Relaxed surfaces of WReCoB2 (Imm2)

Miller indices refer to the conventional cell with roughly a = 3.1 Å, b = 4.5 Å, c = 7.0 Å. A slab's termination, or an adsorbate's site, needn't be the most stable one. Unless it was free, the lattice is the bulk crystal's, which may come from another functional.

A (112) slab (12 B, 6 Co, 6 Re and 6 W atoms), relaxed in r2SCAN with the first 10 atoms held:
30
Lattice="4.4697 0 0 -1.1584 5.3608 0 0 0 26.0058" pbc="T T F"
B 2.862 3.197 11.53
Re 1.675 1.236 11.748
Co 2.766 5.197 11.953
W 0.533 3.795 12.167
B 3.803 1.831 12.396
B -0.505 5.275 13.61
Re 2.778 3.314 13.828
Co 0.558 1.914 14.033
W 2.795 0.512 14.248
B 0.436 3.909 14.476
B -0.531 4.412 7.437
B 0.582 3.07 7.613
Co 0.599 1.057 7.817
Re 2.866 2.524 7.778
W 1.688 5.031 8.053
B 1.733 1.113 9.453
Re -0.585 4.505 9.686
Co 1.633 3.105 9.877
W 3.892 1.753 10.068
B 1.529 5.115 10.301
B 1.729 1.974 15.722
Re -0.587 5.336 15.894
Co 1.669 3.998 16.156
W 3.871 2.58 16.305
B 2.678 0.604 16.551
Re 1.564 2.04 17.919
Co 3.822 0.577 18.164
W 0.394 4.566 18.241
B 2.688 3.897 18.453
B 3.822 2.578 18.58

A (110) slab (24 B, 12 Co, 12 Re and 12 W atoms), relaxed in r2SCAN:
60
Lattice="5.4846 0 0 0 7.0591 0 0 0 30.188" pbc="T T F"
Co 1.693 3.525 7.542
B 5.291 3.528 7.995
B 2.674 0.01 8.059
B 4.427 0.013 8.326
W 0.831 1.365 8.714
Re 3.658 2.068 8.711
W 3.619 4.979 8.705
Re 0.794 5.757 8.734
B 1.982 3.506 9.419
Co 0.008 3.537 10.024
Co 2.775 7.056 10.049
B 3.51 3.508 10.448
B 0.799 0.001 10.507
W 4.617 1.4 11.203
Re 1.864 2.116 11.209
W 1.86 4.956 11.205
Re 4.633 5.667 11.206
B 0.244 3.506 12.017
B 2.991 7.028 12.028
Co 0.99 0.002 12.528
Co 3.737 3.529 12.48
B 1.766 3.523 13.05
B 4.5 7.046 13.059
W 2.833 1.409 13.806
Re 0.074 2.123 13.809
W 0.081 4.941 13.797
Re 2.821 5.649 13.823
B 3.901 3.529 14.546
B 1.168 7.057 14.567
Co 1.932 3.525 15.089
Co 4.677 7.055 15.099
B 5.44 3.527 15.621
B 2.707 7.058 15.642
W 1.043 1.411 16.391
Re 3.787 2.12 16.365
W 3.776 4.938 16.382
Re 1.05 5.653 16.379
B 2.109 3.516 17.129
B 4.842 7.052 17.138
Co 0.134 3.532 17.66
Co 2.871 7.058 17.708
B 3.617 3.498 18.16
B 0.88 7.036 18.171
W 4.748 1.426 18.983
Re 1.975 2.138 18.982
W 1.991 4.929 18.985
Re 4.744 5.646 18.979
B 0.324 3.531 19.681
B 3.099 7.037 19.74
Co 3.834 3.526 20.139
Co 1.116 0.007 20.164
B 4.627 7.036 20.768
W 2.989 1.449 21.483
Re 0.33 2.227 21.454
W 0.293 4.894 21.474
Re 2.95 5.598 21.477
B 2.182 3.543 21.862
B 3.934 3.539 22.129
B 1.318 7.058 22.193
Co 4.915 7.055 22.646

A (013) slab (12 B, 6 Co, 6 Re and 6 W atoms), relaxed in r2SCAN with the first 10 atoms held:
30
Lattice="3.1405 0 0 1.5702 7.6124 0 0 0 26.3815" pbc="T T F"
B 3.14 4.439 11.54
W 1.57 0.627 11.935
Co 1.57 3.269 12.134
Re 1.57 5.917 12.346
B 3.14 2.113 12.757
B 3.14 0.455 13.624
W 3.14 4.255 14.02
Co 3.14 6.897 14.219
Re 1.57 1.933 14.431
B 1.57 5.741 14.842
B 1.57 4.968 7.574
W 3.14 0.948 7.874
Co 3.14 3.718 7.94
Re 3.14 6.339 8.187
B 1.57 2.48 8.472
B 1.57 0.853 9.461
W 1.57 4.586 9.864
Co 1.57 7.271 10.064
Re 3.14 2.326 10.224
B 3.14 6.093 10.651
B 1.57 4.092 15.746
W 3.14 0.228 16.114
Co 3.14 2.912 16.292
Re 3.14 5.586 16.503
B 1.57 1.72 16.917
B 1.57 0.088 17.91
W 1.57 3.815 18.211
Co 1.57 6.468 18.422
Re 3.14 1.581 18.458
B 3.14 5.255 18.738

A (121) slab (12 B, 6 Co, 6 Re and 6 W atoms), relaxed in r2SCAN with the first 10 atoms held:
30
Lattice="4.4697 0 0 0.0014 6.301 0 0 0 24.2948" pbc="T T F"
W 0.59 3.51 10.909
B 0.493 1.208 11.116
Co 1.719 5.875 11.261
B 2.918 4.224 11.413
Re 2.835 1.932 11.616
W 3.956 5.858 12.679
B 3.859 3.556 12.886
Co 0.614 1.922 13.03
B 1.813 0.271 13.183
Re 1.732 4.28 13.385
B 2.734 2.857 7.573
W 2.812 5.122 7.562
Co 3.922 1.18 7.781
B 0.636 5.78 7.823
Re 0.538 3.556 8.168
W 1.711 1.175 9.01
B 1.559 5.168 9.38
Co 2.821 3.516 9.547
B 4.021 1.869 9.65
Re 3.926 5.896 9.842
W 2.866 1.904 14.45
B 2.752 5.915 14.65
Co 3.967 4.295 14.731
B 0.751 2.611 14.937
Re 0.624 0.307 15.281
W 1.786 4.263 16.152
Co 2.882 0.306 16.509
B 1.69 2.001 16.514
Re 4.004 2.674 16.684
B 4.036 4.907 16.71
